Relaxed structures: amorphous SiO2/HfO2 with an oxide layer of 75% Nb and 25% Ce

Each slab has the added oxide between SiO2 below and HfO2 above. Learned potentials melted, quenched and relaxed it. DFT then relaxed only its middle, for up to 12 steps.

A slab (Ce2Hf24Nb6O115Si24), relaxed in r2SCAN:
171
Lattice="10.5 0 0 0 10.5 0 0 0 30" pbc="T T F"
O 7.251 0.693 5.425
O 4.544 0.043 5.508
O 0.292 7.362 5.455
O 9.718 9.804 5.54
O 3.735 7.748 5.65
O 1.915 9.595 5.58
O 5.562 2.706 5.898
O 0.119 4.393 5.873
Si 0.486 8.895 6.025
Si 3.477 9.357 6.03
Si 5.759 1.071 6.062
Si 8.717 0.44 6.156
O 9.642 1.796 6.155
O 4.323 5.068 6.155
Si 0.344 5.976 6.352
Si 3.5 6.407 6.612
Si 5.507 4.121 6.77
O 1.92 6.02 6.829
Si 10.071 3.192 6.867
O 6.832 5.11 6.902
O 9.479 6.137 7.281
O 8.721 3.647 7.632
O 8.28 10.356 7.628
O 5.866 0.78 7.658
O 0.529 8.757 7.659
O 3.595 9.379 7.659
Si 8.234 5.179 7.769
O 4.152 6.838 8.039
O 6.113 8.684 8.044
O 0.654 3.058 8.083
O 5.189 3.599 8.278
Si 6.819 10.139 8.311
Si 4.563 8.34 8.463
O 0.574 0.648 8.655
O 2.921 2.338 9.032
Si 0.458 9.596 9.031
Si 1.309 2.052 9.106
O 8.023 5.471 9.316
Si 4.266 3.137 9.511
O 9.693 9.05 9.904
O 6.876 10.164 9.926
O 4.242 8.54 10.004
O 1.682 9.433 10.113
O 5.216 2.212 10.444
O 3.946 4.407 10.49
O 0.778 2.398 10.566
Si 7.831 5.664 10.894
O 6.23 5.718 11.052
O 3.412 0.626 11.213
O 8.574 7.041 11.267
Si 9.309 8.47 11.376
Si 6.734 9.758 11.498
Si 2.196 10.099 11.497
Si 4.764 5.298 11.574
Si 4.235 8.157 11.568
Si 4.739 1.363 11.734
O 8.461 4.499 11.829
O 3.889 6.623 11.817
O 5.772 8.511 11.959
Si 0.44 1.977 12.078
O 8.222 9.478 12.05
O 6 0.487 12.208
O 1.029 0.451 12.255
O 9.321 2.05 12.34
O 2.995 8.929 12.33
O 0.103 8.348 12.352
Si 8.461 3.304 12.935
O 1.105 3.104 12.994
O 4.386 2.214 13.051
O 4.962 4.685 13.052
O 6.936 2.916 13.274
Si 5.413 3.282 13.697
O 0.632 6 13.929
Nb 0.499 7.836 14.169
O 9.153 3.754 14.365
Hf 0.691 4.106 14.611
O 9.353 7.934 14.893
O 0.806 9.628 15.094
O 5.274 3.314 15.282
O 1.929 2.545 15.435
O 8.948 1.338 15.555
O 2.042 7.645 15.658
O 2.077 5.012 15.876
Ce 9.186 9.783 16.235
O 4.773 7.29 16.306
O 6.868 9.407 16.274
Nb 8.75 2.928 16.483
O 7.38 4.247 16.484
O 10.453 3.73 16.63
O 3.643 9.759 16.703
Hf 3.088 6.402 16.917
Nb 1.731 9.345 16.86
Nb 2.44 3.327 16.95
O 0.515 0.416 17.14
Nb 5.712 3.45 17.137
Nb 5.344 8.89 17.086
O 7.008 1.899 17.173
O 3.951 2.097 17.193
O 4.057 4.557 17.228
O 0.087 8.382 17.323
O 2.336 7.769 18.254
O 9.093 2.402 18.532
O 1.883 5.027 18.527
O 1.889 2.386 18.645
O 5.818 7.793 18.637
O 6.035 4.807 18.661
Ce 0.152 6.507 18.718
O 5.435 10.311 18.729
O 8.729 7.677 18.808
O 8.91 10.381 18.765
O 8.886 5.146 18.878
O 2.089 10.289 18.887
O 5.503 2.381 19.019
Hf 0.236 1.084 19.103
Hf 3.734 1.193 19.078
Hf 7.283 1.243 19.141
Hf 7.236 6.402 19.288
Hf 2.017 3.942 20.32
O 0.347 7.95 20.333
Hf 9.094 3.79 20.368
Hf 5.41 3.877 20.428
Hf 2.203 8.889 20.392
Hf 5.487 8.974 20.412
Hf 8.96 9.023 20.356
O 3.612 2.611 20.495
O 7.418 2.646 20.548
O 0.272 2.654 20.494
O 3.838 7.886 20.57
O 3.776 5.065 20.81
O 0.293 5.192 20.771
O 7.215 7.849 20.777
O 0.151 10.441 20.775
O 3.808 10.431 20.808
O 7.239 10.409 20.766
O 7.185 5.172 20.893
O 2.012 4.03 22.483
O 5.511 4.028 22.481
O 9.009 4.031 22.484
O 2.013 9.281 22.48
O 5.51 9.277 22.481
O 9.009 9.28 22.478
O 2.012 1.307 22.675
O 5.511 1.304 22.676
O 9.01 1.306 22.675
O 2.01 6.555 22.674
O 5.511 6.553 22.675
O 9.01 6.555 22.675
Hf 0.26 0.193 22.962
Hf 3.76 0.19 22.967
Hf 7.26 0.19 22.966
Hf 0.259 5.441 22.967
Hf 3.759 5.439 22.964
Hf 7.259 5.439 22.966
Hf 2.012 2.775 24.067
Hf 5.511 2.774 24.064
Hf 9.011 2.775 24.066
Hf 2.011 8.026 24.062
Hf 5.511 8.023 24.065
Hf 9.011 8.026 24.062
O 0.26 4.069 24.439
O 3.761 4.066 24.437
O 7.258 4.066 24.439
O 0.26 9.319 24.432
O 3.76 9.316 24.438
O 7.261 9.316 24.437
O 0.261 1.627 24.491
O 3.761 1.625 24.493
O 7.261 1.625 24.492
O 0.261 6.878 24.49
O 3.76 6.875 24.489
O 7.261 6.875 24.491

A slab (Ce2Hf24Nb6O115Si24), relaxed in r2SCAN:
171
Lattice="10.5 0 0 0 10.5 0 0 0 30" pbc="T T F"
O 6.674 5.241 5.457
O 9.338 4.465 5.598
O 5.724 2.921 5.702
O 8.583 6.984 5.687
O 5.652 0.36 5.831
O 3.814 4.537 5.912
O 0.122 8.522 5.929
O 7.84 9.416 5.925
O 0.932 2.723 5.974
Si 8.158 5.497 6.087
O 5.369 8.294 6.077
O 1.144 0.239 6.172
Si 5.435 4.437 6.156
O 3.397 1.702 6.265
O 3.029 6.829 6.293
Si 9.041 8.372 6.343
Si 5.002 1.686 6.447
Si 6.322 9.556 6.491
Si 0.051 3.935 6.552
Si 1.845 1.586 6.674
O 1.177 5.092 6.774
O 2.973 9.179 6.819
Si 1.333 9.261 6.776
Si 2.759 5.348 6.875
Si 4.019 7.942 6.909
O 5.596 4.886 7.718
O 8.157 5.403 7.714
O 9.838 3.473 7.946
O 5.412 1.902 7.993
O 8.956 8.503 7.965
O 6.14 9.698 8.109
O 1.737 1.59 8.294
O 4.577 7.365 8.346
O 0.969 8.95 8.332
O 3.217 5.222 8.458
Si 8.679 4.283 8.765
Si 4.744 5.787 8.771
O 9.903 0.354 9.027
Si 9.995 9.21 8.977
O 7.448 3.324 9.223
Si 6.206 2.327 9.328
Si 0.923 0.96 9.56
Si 6.109 9.987 9.703
O 6.729 0.955 9.972
O 4.554 9.93 10.139
O 9.057 4.938 10.192
O 1.86 10.27 10.205
O 5.106 2.958 10.296
O 4.953 5.546 10.334
O 9.692 8.727 10.478
O 7.08 9.057 10.617
O 0.963 2.061 10.783
Si 3.248 10.209 11.048
Si 4.517 4.175 11.134
O 2.938 3.808 11.333
Si 8.484 9.266 11.441
O 3.322 1.19 11.722
Si 8.978 4.429 11.745
Si 2.239 2.398 11.763
O 8.752 0.305 11.902
O 8.171 3.014 11.904
O 0.009 4.291 12.193
O 3.224 9.058 12.181
O 5.193 4.362 12.569
O 2.251 6.399 12.641
Si 8.143 1.579 12.73
O 8.277 5.593 12.709
O 8.508 8.293 12.71
O 6.674 1.168 13.252
O 1.906 2.558 13.377
Si 8.465 6.97 13.621
Nb 2.856 7.808 13.576
Ce 1.005 4.915 13.911
O 9.04 1.926 14.055
O 1.337 8.622 14.285
Ce 5.668 5.149 14.409
O 4.554 7.193 14.354
O 4.373 2.429 14.545
O 9.847 6.907 14.502
O 7.115 7.09 14.502
Si 2.782 2.392 14.813
Hf 5.749 0.976 15.017
O 9.888 4.326 15.045
O 4.368 9.775 14.991
O 2.198 6.456 15.267
O 2.309 3.784 15.521
Nb 8.736 2.94 15.647
O 2.393 1.077 15.667
O 7.255 4.532 15.69
Hf 5.753 8.24 15.754
Nb 0.572 7.707 15.904
O 7.09 2.056 15.974
O 6.82 9.859 16.011
O 4.727 5.055 16.381
O 2.045 8.79 16.711
Nb 3.284 10.134 16.694
O 9.81 2.108 16.851
O 9.96 8.788 16.88
O 4.832 1.072 16.982
Hf 2.799 5.343 16.991
O 6.443 6.844 17.104
O 0.62 6.167 17.162
O 4.747 9.019 17.398
Nb 6.6 5.068 17.581
O 8.427 4.307 17.888
O 3.272 6.785 18.201
Hf 6.415 10.247 18.165
O 8.431 0.089 18.346
O 5.625 3.577 18.32
O 2.863 3.804 18.399
O 2.899 0.415 18.511
Hf 4.095 2.12 18.631
O 8.89 7.322 18.651
Hf 9.486 2.023 18.827
Hf 9.937 5.479 18.841
Nb 9.739 9.182 18.852
O 0.132 0.502 19.348
O 5.991 1.322 19.256
O 0.198 3.577 19.25
O 6.557 8.727 19.408
O 1.027 8.714 19.459
O 6.644 5.452 19.579
O 1.15 5.855 19.869
Hf 2.642 7.261 19.969
Hf 6.405 3.302 20.23
Hf 1.909 0.065 20.322
O 8.215 2.423 20.299
Hf 2.048 4.021 20.314
Hf 7.568 7.278 20.257
O 2.085 2.022 20.443
O 4.454 2.611 20.539
O 3.56 5.549 20.625
O 9.035 5.732 20.605
O 8.985 8.923 20.567
O 3.363 9.107 20.589
O 0.301 0.38 22.169
O 5.55 0.371 22.165
O 0.295 3.888 22.166
O 5.544 3.874 22.16
O 0.303 7.394 22.177
O 5.551 7.37 22.168
O 3.021 0.378 22.362
O 8.271 0.378 22.365
O 3.015 3.877 22.353
O 8.267 3.884 22.36
O 3.021 7.38 22.365
O 8.273 7.383 22.372
Hf 4.131 2.128 22.642
Hf 9.38 2.133 22.646
Hf 4.135 5.627 22.643
Hf 4.136 9.128 22.648
Hf 9.385 5.633 22.656
Hf 9.389 9.133 22.66
Hf 1.547 3.881 23.75
Hf 6.793 3.877 23.748
Hf 1.548 0.381 23.754
Hf 6.797 0.376 23.753
Hf 1.553 7.383 23.76
Hf 6.798 7.375 23.756
O 0.247 2.14 24.12
O 5.496 2.128 24.119
O 0.254 5.637 24.13
O 5.5 5.62 24.122
O 0.253 9.14 24.14
O 5.501 9.124 24.126
O 2.691 2.132 24.172
O 7.938 2.129 24.171
O 2.697 5.627 24.171
O 7.943 5.625 24.181
O 2.696 9.133 24.177
O 7.943 9.129 24.183

A slab (Ce2Hf24Nb6O115Si24), relaxed in r2SCAN:
171
Lattice="10.5 0 0 0 10.5 0 0 0 30" pbc="T T F"
O 9.456 5.36 5.402
O 6.75 5.894 5.423
O 4.896 7.964 5.397
O 4.37 0.25 5.698
O 0.571 7.324 5.698
O 1.628 4.806 5.784
O 2.514 9.02 5.799
O 4.18 5.397 5.855
Si 5.356 6.507 6.016
O 3.513 2.834 6.143
Si 0.357 5.767 6.137
Si 4.083 9.208 6.122
O 6.089 2.103 6.164
Si 8.049 5.33 6.228
O 0.042 10.028 6.152
Si 1.043 8.726 6.358
Si 4.574 1.642 6.516
Si 3.06 4.377 6.456
O 7.927 3.803 6.737
O 8.487 1.21 6.933
Si 7.349 2.369 7.145
Si 9.803 0.37 7.356
O 8.207 6.273 7.549
O 5.62 6.753 7.599
O 4.476 9.098 7.702
O 0.142 5.611 7.758
O 1.114 8.47 7.95
O 4.504 1.344 8.12
O 0.369 1.413 8.06
O 2.906 4.525 8.08
Si 4.758 7.742 8.536
O 9.441 9.755 8.484
O 6.78 2.412 8.681
Si 9.351 6.058 8.663
O 3.315 7.041 8.703
Si 0.017 8.71 9.108
Si 5.591 1.482 9.309
Si 3.001 5.574 9.324
Si 0.666 1.051 9.647
O 9.107 4.747 9.63
O 9.757 7.364 9.56
O 6.345 0.101 9.685
O 2.223 1.394 9.856
O 5.588 8.088 9.867
O 1.613 5.389 10.142
O 0.624 9.923 10.104
O 10.162 2.158 10.354
O 4.715 2.032 10.567
O 4.079 5.473 10.59
Si 9.461 3.597 10.746
Si 6.169 9.361 10.7
Si 3.172 1.848 11.071
O 2.569 3.274 11.518
O 8.088 3.274 11.539
Si 1.591 4.551 11.548
O 7.542 8.968 11.473
O 0.041 4.261 11.796
O 5.121 9.82 11.828
Si 3.833 6.038 12.121
O 3.033 0.79 12.289
O 3.881 7.612 12.257
O 1.632 8.867 12.558
O 2.352 5.48 12.672
Nb 3.513 9.469 12.787
Si 7.635 8.532 13.049
O 10.325 0.36 13.119
Si 7.792 3.132 13.132
O 6.893 7.094 13.147
O 4.839 5.355 13.198
O 6.875 1.831 13.445
O 9.191 8.344 13.509
O 7.203 4.511 13.707
O 9.243 2.972 13.839
Si 6.275 5.802 13.909
Nb 0.412 9.086 13.901
O 6.898 9.655 13.962
O 1.617 2.797 14.077
Nb 0.096 1.775 14.32
Si 6.934 0.656 14.609
O 3.711 9.538 14.568
Ce 3.107 4.13 15.119
O 1.07 0.004 15.15
O 1.245 7.939 15.161
O 8.388 0.81 15.31
O 5.97 6.189 15.418
O 5.697 0.901 15.649
O 5.047 3.625 15.639
O 0.018 1.988 16.217
O 3.276 6.48 16.175
O 1.466 4.671 16.53
O 3.002 2.306 16.573
Ce 2.616 10.313 16.614
O 10.061 6.913 16.661
Nb 1.421 6.762 16.844
Hf 5.096 7.316 16.809
Nb 5.418 2.372 17.028
O 6.929 8.225 16.951
Hf 8.941 1.145 17.253
O 7.214 2.28 17.297
O 9.328 9.642 17.304
O 4.389 9.175 17.434
Nb 8.622 7.868 17.574
Hf 1.185 2.938 17.663
O 1.736 8.439 17.818
O 1.502 0.89 18.239
O 9.716 2.856 18.313
O 8.313 6.109 18.323
O 5.149 3.62 18.464
O 4.895 1.079 18.666
O 5.09 6.785 18.663
O 1.505 6.17 18.782
O 8.522 0.881 19.254
Hf 4.887 9.709 19.344
O 1.735 3.25 19.506
O 8.814 8.206 19.501
Hf 1.59 8.11 19.915
O 3.001 9.646 20.04
Hf 8.729 2.927 20.094
Hf 4.985 2.608 20.217
O 7.168 4.506 20.158
Hf 5.455 5.658 20.248
Hf 8.682 6.151 20.25
O 6.611 9.62 20.228
Hf 1.546 0.878 20.295
O 0.326 9.703 20.346
O 9.993 4.511 20.423
Hf 1.717 5.042 20.468
Hf 8.58 9.934 20.511
O 3.87 4.376 20.586
O 3.036 6.916 20.798
O 3.37 1.659 20.878
O 10.313 1.804 20.909
O 6.837 2.059 20.86
O 0.114 6.948 20.862
O 6.861 6.945 20.917
O 1.616 0.445 22.481
O 5.126 0.445 22.483
O 8.617 0.444 22.486
O 1.616 5.696 22.482
O 5.123 5.696 22.484
O 8.617 5.693 22.485
O 1.615 2.969 22.674
O 5.118 2.97 22.676
O 8.615 2.968 22.682
O 1.618 8.22 22.674
O 5.12 8.22 22.677
O 8.618 8.219 22.68
Hf 3.368 1.856 22.965
Hf 6.867 1.853 22.971
Hf 10.365 1.854 22.968
Hf 3.368 7.106 22.965
Hf 6.869 7.103 22.969
Hf 10.367 7.105 22.967
Hf 1.617 4.44 24.064
Hf 5.118 4.44 24.066
Hf 8.616 4.439 24.069
Hf 1.619 9.69 24.064
Hf 5.121 9.69 24.066
Hf 8.619 9.689 24.069
O 3.369 0.482 24.434
O 6.868 0.48 24.444
O 10.368 0.482 24.441
O 3.366 5.732 24.435
O 6.867 5.73 24.443
O 10.366 5.732 24.44
O 3.365 3.292 24.489
O 6.864 3.289 24.496
O 10.368 3.291 24.493
O 3.368 8.542 24.491
O 6.869 8.539 24.495
O 10.37 8.541 24.492

A slab (Ce2Hf24Nb6O115Si24), relaxed in r2SCAN:
171
Lattice="10.5 0 0 0 10.5 0 0 0 30" pbc="T T F"
O 3.771 7.743 5.345
O 9.585 5.311 5.448
O 9.933 0.17 5.623
O 9.465 2.635 5.571
O 1.26 6.575 5.622
O 5.697 9.625 5.625
O 1.648 9.165 5.722
O 7.476 1.032 5.985
Si 2.315 7.725 6.041
O 9.752 8.157 6.001
O 6.062 6.858 6.116
Si 5.131 8.196 6.131
Si 10.224 6.617 6.186
Si 9.016 1.282 6.339
O 4.958 1.707 6.322
Si 0.182 9.459 6.338
Si 6.038 0.501 6.448
Si 9.757 3.975 6.376
O 5.662 4.224 6.69
O 0.708 3.971 7.093
Si 4.71 3.021 7.26
O 3.136 3.356 7.288
Si 5.891 5.716 7.29
O 8.655 4.036 7.565
O 2.402 7.455 7.651
O 4.741 8.423 7.702
O 9.818 6.382 7.758
O 0.458 9.829 7.914
O 6.136 0.165 8.008
O 9.345 1.273 7.959
Si 1.774 3.389 8.158
O 4.539 5.926 8.181
O 7.151 5.95 8.279
Si 8.667 5.42 8.399
Si 3.788 7.325 8.458
O 1.317 1.88 8.589
Si 0.189 0.711 8.748
O 5.104 2.772 8.804
O 1.907 4.545 9.215
Si 5.649 1.244 9.267
O 4.46 0.395 9.978
O 9.069 5.181 9.951
O 3.55 7.47 10.047
O 0.028 0.309 10.297
O 6.632 1.739 10.513
Si 1.543 4.968 10.701
O 0.856 6.427 10.794
O 2.319 1.14 11.305
O 0.755 3.705 11.309
O 2.974 5.126 11.419
Si 3.825 0.575 11.466
Si 8.715 5.122 11.527
Si 3.5 6.662 11.465
Si 0.876 0.528 11.674
O 7.271 5.77 11.656
Si 6.183 2.193 12.049
O 4.978 6.424 12.002
O 8.827 3.575 12.079
O 4.661 1.705 12.25
O 3.913 9.702 12.313
Si 10.341 3.128 12.491
O 6.04 3.758 12.534
Ce 0.334 7.621 12.51
O 1.206 9.668 12.473
O 10.474 1.524 12.586
Si 6.045 5.393 12.609
O 9.564 5.978 12.621
O 2.599 7.411 12.577
O 9.03 9.245 12.57
O 7.13 1.239 13.009
Nb 7.746 9.998 13.542
O 6.496 8.599 13.64
O 0.355 3.784 13.866
Nb 2.898 9.161 13.893
O 6.106 5.976 14.147
O 2.689 0.207 14.573
Si 5.867 7.498 14.687
O 1.328 8.148 14.726
O 4.342 8.109 15.011
O 8.274 9.992 15.308
Nb 0.231 3.925 15.743
O 8.844 4.008 16.102
O 6.474 7.654 16.175
O 0.909 2.518 16.437
O 3.926 3.902 16.488
O 1.226 5.35 16.507
O 9.213 7.407 16.538
O 3.965 0.906 16.819
O 6.747 2.458 16.843
Ce 1.159 7.91 16.899
Nb 8.295 8.885 16.95
Nb 4.799 2.408 17.234
Si 7.75 3.673 17.233
O 2.828 9.293 17.227
Hf 4.671 8.345 17.291
O 10.048 9.693 17.399
O 6.687 4.886 17.521
O 3.276 6.76 17.485
O 6.318 9.708 17.488
Hf 2.816 4.81 17.871
O 3.284 2.683 18.64
O 8.622 3.632 18.645
Hf 2.909 0.444 18.747
O 0.637 6.864 18.86
O 5.494 7.201 18.851
O 8.206 9.002 18.943
O 1.064 1.337 18.991
O 5.328 1.615 19.001
O 1.182 4.24 19.025
O 8.302 1.036 19.134
O 4.502 4.766 19.232
Nb 6.294 5.416 19.297
O 8.173 6.267 19.272
O 4.419 9.52 19.345
Hf 9.946 5.192 19.441
Hf 6.55 10.478 19.391
Hf 10.102 10.457 19.38
O 1.569 9.445 19.507
Hf 1.301 2.748 20.538
O 6.561 3.873 20.453
Hf 8.26 2.507 20.557
Hf 4.505 2.885 20.56
Hf 1.135 7.83 20.58
Hf 8.226 7.819 20.621
Hf 4.829 7.967 20.636
O 3.071 1.238 20.833
O 9.906 9.013 20.812
O 9.936 3.796 20.855
O 3.009 7.097 20.933
O 6.564 9.081 20.879
O 9.996 1.278 21.046
O 6.597 1.308 21.097
O 2.884 3.817 21.103
O 6.381 6.529 21.075
O 10 6.483 21.082
O 1.234 2.448 22.703
O 4.74 2.447 22.697
O 8.238 2.448 22.7
O 1.239 7.699 22.713
O 4.741 7.699 22.713
O 8.243 7.702 22.715
O 1.24 5.173 22.901
O 4.74 5.173 22.896
O 8.239 5.175 22.902
O 1.238 10.421 22.901
O 4.739 10.419 22.9
O 8.239 10.42 22.908
Hf 2.989 1.037 23.183
Hf 6.489 1.036 23.185
Hf 9.988 1.038 23.189
Hf 2.99 6.29 23.194
Hf 6.49 6.29 23.193
Hf 9.99 6.291 23.195
Hf 1.239 3.701 24.287
Hf 4.739 3.7 24.282
Hf 8.237 3.7 24.285
Hf 1.239 8.955 24.296
Hf 4.738 8.954 24.297
Hf 8.239 8.952 24.3
O 2.99 2.408 24.653
O 6.488 2.406 24.654
O 9.985 2.408 24.66
O 2.991 4.848 24.715
O 6.487 4.847 24.715
O 9.989 4.848 24.715
O 2.989 7.66 24.667
O 6.49 7.658 24.669
O 9.992 7.66 24.671
O 2.989 10.104 24.718
O 6.486 10.101 24.721
O 9.99 10.103 24.722

A slab (Ce2Hf24Nb6O115Si24), relaxed in r2SCAN:
171
Lattice="10.5 0 0 0 10.5 0 0 0 30" pbc="T T F"
O 0.125 0.099 5.347
O 0.422 7.996 5.405
O 2.744 9.601 5.554
O 8.546 9.056 5.651
O 8.246 1.367 5.772
Si 1.164 9.407 5.813
O 8.871 6.288 5.915
O 7.656 3.997 5.956
Si 9.131 0.048 6.054
Si 9.46 7.758 6.135
O 4.395 0.877 6.504
O 6.388 6.367 6.491
O 4.925 8.612 6.569
Si 7.702 5.45 6.69
Si 3.871 9.848 6.739
Si 7.792 2.586 6.761
O 3.899 6.18 7.212
O 3.931 3.467 7.315
Si 5.206 7.167 7.252
O 6.352 2.299 7.415
O 1.158 9.436 7.425
Si 4.771 2.083 7.547
O 9.299 10.493 7.683
O 9.624 7.905 7.77
O 8.867 2.793 7.972
Si 3.706 4.853 8.147
Si 10.282 9.322 8.231
O 7.91 5.144 8.296
O 3.472 9.816 8.327
O 2.251 5.004 8.846
O 5.641 7.363 8.817
O 4.45 1.598 9.06
Si 8.786 3.986 9.083
O 4.93 4.906 9.239
O 10.238 4.499 9.516
Si 3.699 0.238 9.632
O 0.034 9.476 9.815
Si 5.59 6.206 9.963
Si 1.227 4.745 10.06
O 7.868 3.473 10.281
O 2.239 0.367 10.379
O 7.828 0.746 10.57
O 7.028 5.992 10.714
O 4.713 10.051 10.673
O 1.707 3.451 10.916
O 1.242 6.078 10.988
Si 1.04 9.95 11.007
O 4.637 6.675 11.186
Si 7.919 2.217 11.263
O 1.666 8.597 11.659
Ce 6.534 9.983 11.685
O 9.336 2.375 12.049
O 3.947 4.341 11.957
O 0.207 0.151 12.209
Si 7.267 6.494 12.242
Si 1.623 7.089 12.172
O 7.34 8.092 12.244
O 6.673 2.194 12.31
Si 2.57 3.54 12.285
Si 4.392 5.796 12.6
O 2.863 2.067 12.946
O 8.624 5.865 12.902
O 3.007 6.727 12.966
Si 9.773 1.178 13.067
O 6.02 5.9 13.151
O 1.754 4.367 13.407
O 0.564 6.888 13.424
O 8.316 0.554 13.562
O 5.634 0.059 13.671
Si 9.699 6.204 14.043
Nb 6.608 1.454 14.191
O 4.207 5.159 14.28
O 10.488 1.798 14.36
Si 3.334 2.05 14.498
O 4.872 2.606 14.538
O 7.174 3.666 14.766
O 10.198 4.965 14.981
Ce 2.227 5.64 15.084
O 9.18 7.394 15.059
O 3.318 0.619 15.316
Nb 5.724 4.537 15.312
O 2.352 2.869 15.519
O 3.442 7.531 15.623
Hf 0.071 3.094 15.864
O 6.824 1.179 16.015
O 6.232 5.856 16.566
O 8.947 2.679 16.819
O 3.465 5.125 16.835
O 0.914 6.699 16.945
Nb 9.716 7.466 16.879
Nb 2.604 0.997 17.032
O 5.428 3.362 16.965
O 5.277 9.254 17.083
O 0.857 1.534 17.184
Nb 3.818 8.181 17.23
O 2.422 9.569 17.386
Hf 7.226 2.324 17.565
O 0.804 4.134 17.578
O 10.103 9.107 17.607
O 8.685 6.219 17.711
Si 4.061 4 17.846
O 3.281 2.527 17.949
Hf 6.773 6.054 18.515
O 4.43 0.473 18.795
O 7.572 4.067 18.777
O 5.028 7.517 18.847
O 7.294 0.729 18.857
O 5.079 4.69 18.937
Hf 1.25 5.795 18.894
O 2.525 7.593 18.851
O 7.488 8.053 18.91
Hf 1.117 2.754 19.137
O 2.749 4.371 19.14
Hf 5.995 9.554 19.084
O 1.908 0.726 19.214
Hf 1.083 9.222 19.18
O 0.01 7.334 19.586
O 9.79 2.17 19.763
O 0.14 4.524 20.018
O 9.923 9.734 20.3
Hf 8.717 4.05 20.412
Hf 8.555 0.758 20.506
Nb 3.586 0.893 20.453
Hf 8.766 7.928 20.464
O 7.918 5.987 20.638
Hf 3.756 7.651 20.601
O 4.64 2.386 20.684
Hf 4.014 4.471 20.738
O 4.758 9.512 20.716
O 2.367 6.013 20.946
O 2.184 9.289 20.924
O 2.146 2.44 20.96
O 7.427 9.526 20.967
O 7.582 2.481 21.073
O 4.981 6.12 21.116
O 3.39 0.728 22.626
O 8.642 0.73 22.638
O 3.39 4.235 22.631
O 8.641 4.232 22.639
O 3.389 7.728 22.628
O 8.642 7.727 22.638
O 0.863 0.728 22.824
O 6.114 0.73 22.828
O 0.86 4.232 22.819
O 6.115 4.23 22.828
O 0.86 7.726 22.825
O 6.114 7.73 22.831
Hf 1.979 2.481 23.106
Hf 7.232 2.479 23.119
Hf 1.98 5.98 23.111
Hf 7.232 5.982 23.122
Hf 1.978 9.478 23.108
Hf 7.23 9.48 23.12
Hf 4.64 0.728 24.213
Hf 9.897 0.728 24.219
Hf 4.644 4.23 24.216
Hf 9.898 4.229 24.22
Hf 4.639 7.729 24.217
Hf 9.895 7.727 24.223
O 0.545 2.482 24.635
O 3.347 2.481 24.58
O 5.788 2.479 24.64
O 8.602 2.48 24.593
O 0.544 5.975 24.642
O 3.346 5.988 24.589
O 5.788 5.978 24.644
O 8.599 5.985 24.599
O 0.545 9.476 24.641
O 3.347 9.481 24.581
O 5.789 9.48 24.644
O 8.603 9.481 24.592
